Relaxed structures: P-3m1 PdTe2(0001) on P3121 BaZnO2(10-10)

6 cells of PdTe2(0001) on 2 of BaZnO2(10-10), with [1-100] along [0001]; the film is strained by −3.6% and −4.6% in the plane and +5.7% along its normal. The learned potential PET-MAD placed the film on the substrate, for up to three pairs of terminations. DFT then relaxed up to 6 Å on each side of the interface, with the rest of the substrate held and the rest of the film rigid, and the same atoms of each slab alone.

The interface (24 Ba, 48 O, 18 Pd, 36 Te and 24 Zn atoms), relaxed in r2SCAN+rVV10:
150
Lattice="0 6.7012 0 -11.7255 0 0 0 0 50.4" pbc="T T F"
Ba -10.864 4.152 7.614
Ba -5.002 4.152 7.614
O -7.496 4.737 7.653
O -1.633 4.737 7.653
O -6.314 1.936 8.313
O -0.451 1.936 8.313
Zn -10.633 1.004 8.583
Zn -4.771 1.004 8.583
Zn -7.667 3.288 8.887
Zn -1.804 3.288 8.887
O -9.308 2.29 9.071
O -3.445 2.29 9.071
Ba -7.765 6.571 9.281
Ba -1.903 6.571 9.281
O -10.425 6.035 9.393
O -4.562 6.035 9.393
O -6.777 4.135 10.528
O -0.915 4.135 10.528
Zn -11.28 5.524 11.082
Zn -5.418 5.524 11.082
Ba -10.883 2.341 11.22
Ba -5.021 2.341 11.22
O -6.596 0.277 11.774
O -0.734 0.277 11.774
O -10.398 4.746 12.627
O -4.535 4.746 12.627
Ba -7.78 4.467 12.87
Ba -1.918 4.467 12.87
Zn -7.579 1.117 13.219
Zn -1.716 1.117 13.219
O -9.303 1.955 13.26
O -3.44 1.955 13.26
O -6.371 2.512 14.046
O -0.509 2.512 14.046
Zn -10.51 3.351 14.087
Zn -4.647 3.351 14.087
Ba -10.712 0 14.436
Ba -4.849 0 14.436
O -7.466 6.423 14.678
O -1.604 6.423 14.678
O -9.613 4.189 15.559
O -3.75 4.189 15.559
Ba -7.89 2.234 16.192
Ba -2.027 2.234 16.192
Zn -8.293 5.584 16.192
Zn -2.43 5.584 16.192
O -9.613 0.278 16.824
O -3.75 0.278 16.824
O -7.466 4.746 17.705
O -1.604 4.746 17.705
Ba -10.712 4.467 17.947
Ba -4.849 4.467 17.947
Zn -10.51 1.117 18.296
Zn -4.647 1.117 18.296
O -6.371 1.955 18.337
O -0.509 1.955 18.337
O -9.303 2.512 19.123
O -3.44 2.512 19.123
Zn -7.579 3.351 19.164
Zn -1.716 3.351 19.164
Ba -7.78 0 19.513
Ba -1.918 0 19.513
O -10.398 6.423 19.755
O -4.535 6.423 19.755
O -6.682 4.189 20.637
O -0.819 4.189 20.637
Ba -10.821 2.234 21.269
Ba -4.959 2.234 21.269
Zn -11.225 5.584 21.269
Zn -5.362 5.584 21.269
O -6.677 0.246 21.917
O -0.819 0.267 21.951
O -4.45 4.722 22.678
O -10.464 4.77 22.834
Ba -7.831 4.533 23.021
Ba -1.857 4.527 23.088
Zn -7.606 1.129 23.322
Zn -1.659 1.127 23.429
O -9.333 1.893 23.424
O -3.378 1.965 23.457
O -6.325 2.549 24.014
Zn -4.619 3.386 24.171
O -0.44 2.522 24.253
Zn -10.443 3.342 24.29
Ba -4.868 6.671 24.445
Ba -10.72 6.684 24.758
O -7.423 6.518 24.872
O -1.619 6.546 25.036
O -3.574 4.343 25.442
O -9.201 4.178 25.486
Ba -7.633 2.253 26.209
Ba -2.123 2.379 26.215
Zn -8.223 5.573 26.391
Zn -2.703 5.758 26.46
O -3.947 0.576 26.86
O -9.315 0.406 27.031
Te -4.954 1.115 28.574
Te -7.074 4.582 28.66
Te -2.969 4.545 28.889
Te -9.241 0.987 28.991
Te -11.053 4.315 28.989
Te -1.101 0.95 29.099
Pd -7.177 2.259 30.172
Pd -5.071 5.642 30.165
Pd -3.17 2.16 30.316
Pd -9.025 5.48 30.386
Pd -11.063 2.186 30.641
Pd -1.17 5.479 30.581
Te -7.023 0.067 31.609
Te -5.187 3.346 31.603
Te -9.064 3.295 31.946
Te -3.229 6.644 31.859
Te -1.371 3.26 32.027
Te -10.92 6.589 31.989
Te -9.037 1.049 34.383
Te -5.128 1.049 34.383
Te -1.22 1.049 34.383
Te -10.991 4.4 34.383
Te -7.083 4.4 34.383
Te -3.174 4.4 34.383
Pd -10.992 2.159 35.852
Pd -7.083 2.159 35.852
Pd -3.175 2.159 35.852
Pd -9.037 5.51 35.852
Pd -5.129 5.51 35.852
Pd -1.22 5.51 35.852
Te -9.038 3.269 37.323
Te -5.129 3.269 37.323
Te -1.221 3.269 37.323
Te -10.992 6.62 37.323
Te -7.083 6.62 37.323
Te -3.175 6.62 37.323
Te -9.039 1.018 39.871
Te -5.13 1.018 39.871
Te -1.222 1.018 39.871
Te -10.993 4.369 39.871
Te -7.085 4.369 39.871
Te -3.176 4.369 39.871
Pd -10.992 2.125 41.318
Pd -7.084 2.125 41.318
Pd -3.175 2.125 41.318
Pd -9.038 5.476 41.318
Pd -5.13 5.476 41.318
Pd -1.221 5.476 41.318
Te -9.039 3.233 42.798
Te -5.13 3.233 42.798
Te -1.222 3.233 42.798
Te -10.993 6.583 42.798
Te -7.084 6.583 42.798
Te -3.176 6.583 42.798

The strained slab of P-3m1 PdTe2(0001) alone (18 Pd and 36 Te atoms), relaxed in r2SCAN+rVV10:
54
Lattice="0 6.7012 0 -11.7255 0 0 0 0 28" pbc="T T F"
Te -9.044 1.065 7.054
Te -5.136 1.065 7.054
Te -1.228 1.065 7.054
Te -10.999 4.415 7.054
Te -7.09 4.415 7.054
Te -3.182 4.415 7.054
Pd -11.001 2.173 8.535
Pd -7.092 2.173 8.535
Pd -3.184 2.173 8.535
Pd -9.046 5.523 8.535
Pd -5.138 5.523 8.535
Pd -1.229 5.523 8.535
Te -9.048 3.279 9.984
Te -5.14 3.279 9.984
Te -1.231 3.279 9.984
Te -11.002 6.63 9.984
Te -7.094 6.63 9.984
Te -3.185 6.63 9.984
Te -9.045 1.038 12.531
Te -5.137 1.038 12.531
Te -1.228 1.038 12.531
Te -10.999 4.389 12.531
Te -7.091 4.389 12.531
Te -3.182 4.389 12.531
Pd -11 2.148 14.001
Pd -7.091 2.148 14.001
Pd -3.183 2.148 14.001
Pd -9.046 5.499 14.001
Pd -5.137 5.499 14.001
Pd -1.228 5.499 14.001
Te -9.046 3.258 15.472
Te -5.137 3.258 15.472
Te -1.229 3.258 15.472
Te -11 6.609 15.472
Te -7.092 6.609 15.472
Te -3.183 6.609 15.472
Te -9.047 1.007 18.02
Te -5.139 1.007 18.02
Te -1.23 1.007 18.02
Te -11.001 4.358 18.02
Te -7.093 4.358 18.02
Te -3.184 4.358 18.02
Pd -11.001 2.114 19.467
Pd -7.092 2.114 19.467
Pd -3.184 2.114 19.467
Pd -9.046 5.465 19.467
Pd -5.138 5.465 19.467
Pd -1.229 5.465 19.467
Te -9.047 3.222 20.946
Te -5.138 3.222 20.946
Te -1.23 3.222 20.946
Te -11.001 6.572 20.946
Te -7.093 6.572 20.946
Te -3.184 6.572 20.946

The interface (24 Ba, 48 O, 18 Pd, 36 Te and 24 Zn atoms), relaxed in r2SCAN+rVV10:
150
Lattice="0 6.7012 0 -11.7255 0 0 0 0 50.4" pbc="T T F"
Ba -10.751 6.277 7.338
Ba -4.889 6.277 7.338
O -7.195 0.009 7.821
O -1.333 0.009 7.821
O -9.625 4.282 8.322
O -3.762 4.282 8.322
Zn -8.244 5.579 8.922
Zn -2.381 5.579 8.922
Ba -7.984 2.219 8.964
Ba -2.122 2.219 8.964
O -9.693 0.324 9.54
O -3.83 0.324 9.54
O -7.486 4.763 10.503
O -1.623 4.763 10.503
Ba -10.692 4.463 10.721
Ba -4.829 4.463 10.721
Zn -10.542 1.115 11.061
Zn -4.679 1.115 11.061
O -6.381 1.979 11.085
O -0.518 1.979 11.085
O -9.287 2.486 11.858
O -3.425 2.486 11.858
Zn -7.574 3.363 11.92
Zn -1.711 3.363 11.92
Ba -7.784 0.011 12.28
Ba -1.921 0.011 12.28
O -10.413 6.441 12.53
O -4.55 6.441 12.53
O -6.682 4.189 13.403
O -0.819 4.189 13.403
Ba -10.821 2.234 14.035
Ba -4.959 2.234 14.035
Zn -11.225 5.584 14.035
Zn -5.362 5.584 14.035
O -6.682 0.278 14.667
O -0.819 0.278 14.667
O -10.398 4.746 15.549
O -4.535 4.746 15.549
Ba -7.78 4.467 15.791
Ba -1.918 4.467 15.791
Zn -7.579 1.117 16.14
Zn -1.716 1.117 16.14
O -9.303 1.955 16.181
O -3.44 1.955 16.181
O -6.371 2.512 16.967
O -0.509 2.512 16.967
Zn -10.51 3.351 17.008
Zn -4.647 3.351 17.008
Ba -10.712 0 17.357
Ba -4.849 0 17.357
O -7.466 6.423 17.599
O -1.604 6.423 17.599
O -9.613 4.189 18.48
O -3.75 4.189 18.48
Ba -7.89 2.234 19.113
Ba -2.027 2.234 19.113
Zn -8.293 5.584 19.113
Zn -2.43 5.584 19.113
O -9.613 0.278 19.745
O -3.75 0.278 19.745
O -7.466 4.746 20.626
O -1.604 4.746 20.626
Ba -10.712 4.467 20.868
Ba -4.849 4.467 20.868
Zn -10.51 1.117 21.217
Zn -4.647 1.117 21.217
O -6.371 1.955 21.258
O -0.509 1.955 21.258
O -9.284 2.508 21.999
O -3.419 2.503 21.982
Zn -7.584 3.364 22.092
Zn -1.704 3.358 22.093
Ba -1.899 0.001 22.4
Ba -7.79 6.684 22.453
O -10.413 6.444 22.665
O -4.569 6.428 22.733
O -0.837 4.248 23.544
O -6.715 4.251 23.556
Ba -4.964 2.178 24.057
Ba -10.814 2.228 24.154
Zn -11.192 5.623 24.223
Zn -5.304 5.569 24.284
O -0.872 0.242 24.819
O -6.706 0.255 24.988
O -10.149 4.786 25.542
O -4.566 4.404 25.619
Ba -7.703 4.645 25.937
Ba -2.011 4.815 25.861
Zn -1.62 1.418 26.117
O -3.467 1.618 26.072
O -9.063 2.279 26.187
Zn -7.495 1.33 26.29
O -0.558 2.88 26.547
Zn -10.498 3.415 26.86
Zn -4.455 2.97 26.952
O -6.303 2.539 27.409
Te -1.125 0.058 29.169
Te -7.041 3.327 29.185
Te -3.119 3.402 29.237
Te -8.948 6.665 29.221
Te -5.076 6.678 29.168
Te -10.834 3.478 29.441
Pd -10.908 1.13 30.721
Pd -7.002 1.129 30.685
Pd -3.113 1.119 30.652
Pd -5.08 4.468 30.682
Pd -1.165 4.561 30.751
Pd -8.995 4.578 30.915
Te -5.054 2.229 32.123
Te -3.15 5.617 32.15
Te -8.949 2.263 32.17
Te -1.164 2.265 32.159
Te -6.97 5.596 32.168
Te -11.047 5.688 32.346
Te -8.986 0.054 34.7
Te -5.078 0.054 34.7
Te -1.169 0.054 34.7
Te -10.941 3.405 34.7
Te -7.032 3.405 34.7
Te -3.124 3.405 34.7
Pd -10.941 1.164 36.169
Pd -7.032 1.164 36.169
Pd -3.124 1.164 36.169
Pd -8.987 4.515 36.169
Pd -5.078 4.515 36.169
Pd -1.17 4.515 36.169
Te -8.987 2.274 37.64
Te -5.079 2.274 37.64
Te -1.17 2.274 37.64
Te -10.941 5.624 37.64
Te -7.033 5.624 37.64
Te -3.124 5.624 37.64
Te -8.988 0.023 40.188
Te -5.08 0.023 40.188
Te -1.171 0.023 40.188
Te -10.943 3.374 40.188
Te -7.034 3.374 40.188
Te -3.126 3.374 40.188
Pd -10.942 1.13 41.635
Pd -7.033 1.13 41.635
Pd -3.125 1.13 41.635
Pd -8.988 4.481 41.635
Pd -5.079 4.481 41.635
Pd -1.171 4.481 41.635
Te -8.988 2.237 43.115
Te -5.08 2.237 43.115
Te -1.171 2.237 43.115
Te -10.942 5.588 43.115
Te -7.034 5.588 43.115
Te -3.125 5.588 43.115

The interface (24 Ba, 48 O, 18 Pd, 36 Te and 24 Zn atoms), relaxed in r2SCAN+rVV10:
150
Lattice="0 6.7012 0 -11.7255 0 0 0 0 50.4" pbc="T T F"
O -6.508 1.656 6.883
O -0.645 1.656 6.883
Zn -10.591 1.402 7.159
Zn -4.728 1.402 7.159
Zn -7.434 2.989 7.815
Zn -1.572 2.989 7.815
O -9.21 2.436 7.861
O -3.348 2.436 7.861
Ba -7.829 6.457 7.981
Ba -1.966 6.457 7.981
O -10.328 6.549 8.374
O -4.465 6.549 8.374
O -6.747 4.204 9.073
O -0.884 4.204 9.073
Zn -11.223 5.571 9.712
Zn -5.36 5.571 9.712
Ba -10.813 2.254 9.92
Ba -4.95 2.254 9.92
O -6.766 0.233 10.403
O -0.903 0.233 10.403
O -10.477 4.733 11.299
O -4.614 4.733 11.299
Ba -7.785 4.493 11.525
Ba -1.923 4.493 11.525
Zn -7.579 1.11 11.898
Zn -1.716 1.11 11.898
O -9.303 1.955 11.961
O -3.44 1.955 11.961
O -6.371 2.512 12.747
O -0.509 2.512 12.747
Zn -10.51 3.351 12.788
Zn -4.647 3.351 12.788
Ba -10.712 0 13.137
Ba -4.849 0 13.137
O -7.466 6.423 13.38
O -1.604 6.423 13.38
O -9.613 4.189 14.261
O -3.75 4.189 14.261
Ba -7.89 2.234 14.893
Ba -2.027 2.234 14.893
Zn -8.293 5.584 14.893
Zn -2.43 5.584 14.893
O -9.613 0.278 15.525
O -3.75 0.278 15.525
O -7.466 4.746 16.406
O -1.604 4.746 16.406
Ba -10.712 4.467 16.648
Ba -4.849 4.467 16.648
Zn -10.51 1.117 16.998
Zn -4.647 1.117 16.998
O -6.371 1.955 17.038
O -0.509 1.955 17.038
O -9.303 2.512 17.825
O -3.44 2.512 17.825
Zn -7.579 3.351 17.865
Zn -1.716 3.351 17.865
Ba -7.78 0 18.215
Ba -1.918 0 18.215
O -10.398 6.423 18.457
O -4.535 6.423 18.457
O -6.682 4.189 19.338
O -0.819 4.189 19.338
Ba -10.821 2.234 19.97
Ba -4.959 2.234 19.97
Zn -11.225 5.584 19.97
Zn -5.362 5.584 19.97
O -6.682 0.278 20.602
O -0.819 0.278 20.602
O -10.419 4.712 21.478
O -4.556 4.71 21.474
Ba -7.779 4.436 21.738
Ba -1.915 4.438 21.729
Zn -7.57 1.104 22.087
Zn -1.704 1.109 22.086
O -9.293 1.949 22.114
O -3.419 1.98 22.139
O -6.38 2.482 22.933
O -0.515 2.485 22.938
Zn -10.525 3.323 22.948
Zn -4.673 3.345 22.968
Ba -4.806 6.696 23.248
Ba -10.679 6.688 23.274
O -7.44 6.398 23.49
O -1.592 6.392 23.47
O -9.592 4.106 24.418
O -3.795 4.168 24.455
Ba -7.91 2.204 25.101
Ba -2.099 2.256 25.08
Zn -8.19 5.569 25.054
Zn -2.343 5.606 25.056
O -9.564 0.149 25.629
O -3.697 0.23 25.609
O -7.188 4.454 26.195
O -1.319 4.492 26.177
Ba -10.688 4.804 26.637
Ba -4.867 4.987 26.683
Te -8.754 3.085 29.64
Te -0.893 3.078 29.641
Te -6.799 6.446 29.622
Te -2.831 6.428 29.621
Te -4.808 3.003 29.662
Te -10.692 6.506 29.729
Pd -6.785 1.966 31.135
Pd -2.849 1.956 31.138
Pd -8.729 5.337 31.137
Pd -4.819 5.315 31.087
Pd -0.912 5.329 31.147
Pd -10.683 2.014 31.192
Te -4.821 0.847 32.559
Te -8.718 0.88 32.614
Te -0.915 0.878 32.613
Te -6.767 4.222 32.563
Te -2.876 4.218 32.563
Te -10.679 4.253 32.605
Te -8.725 3.087 35.093
Te -4.817 3.087 35.093
Te -0.908 3.087 35.093
Te -10.68 6.437 35.093
Te -6.771 6.437 35.093
Te -2.863 6.437 35.093
Pd -10.68 1.976 36.562
Pd -6.771 1.976 36.562
Pd -2.863 1.976 36.562
Pd -8.726 5.327 36.562
Pd -4.817 5.327 36.562
Pd -0.909 5.327 36.562
Te -8.726 0.867 38.033
Te -4.817 0.867 38.033
Te -0.909 0.867 38.033
Te -10.68 4.217 38.033
Te -6.772 4.217 38.033
Te -2.863 4.217 38.033
Te -8.727 3.118 40.581
Te -4.819 3.118 40.581
Te -0.91 3.118 40.581
Te -10.682 6.468 40.581
Te -6.773 6.468 40.581
Te -2.865 6.468 40.581
Pd -10.681 2.011 42.028
Pd -6.772 2.011 42.028
Pd -2.864 2.011 42.028
Pd -8.727 5.361 42.028
Pd -4.818 5.361 42.028
Pd -0.91 5.361 42.028
Te -8.727 0.903 43.508
Te -4.819 0.903 43.508
Te -0.91 0.903 43.508
Te -10.681 4.254 43.508
Te -6.773 4.254 43.508
Te -2.864 4.254 43.508
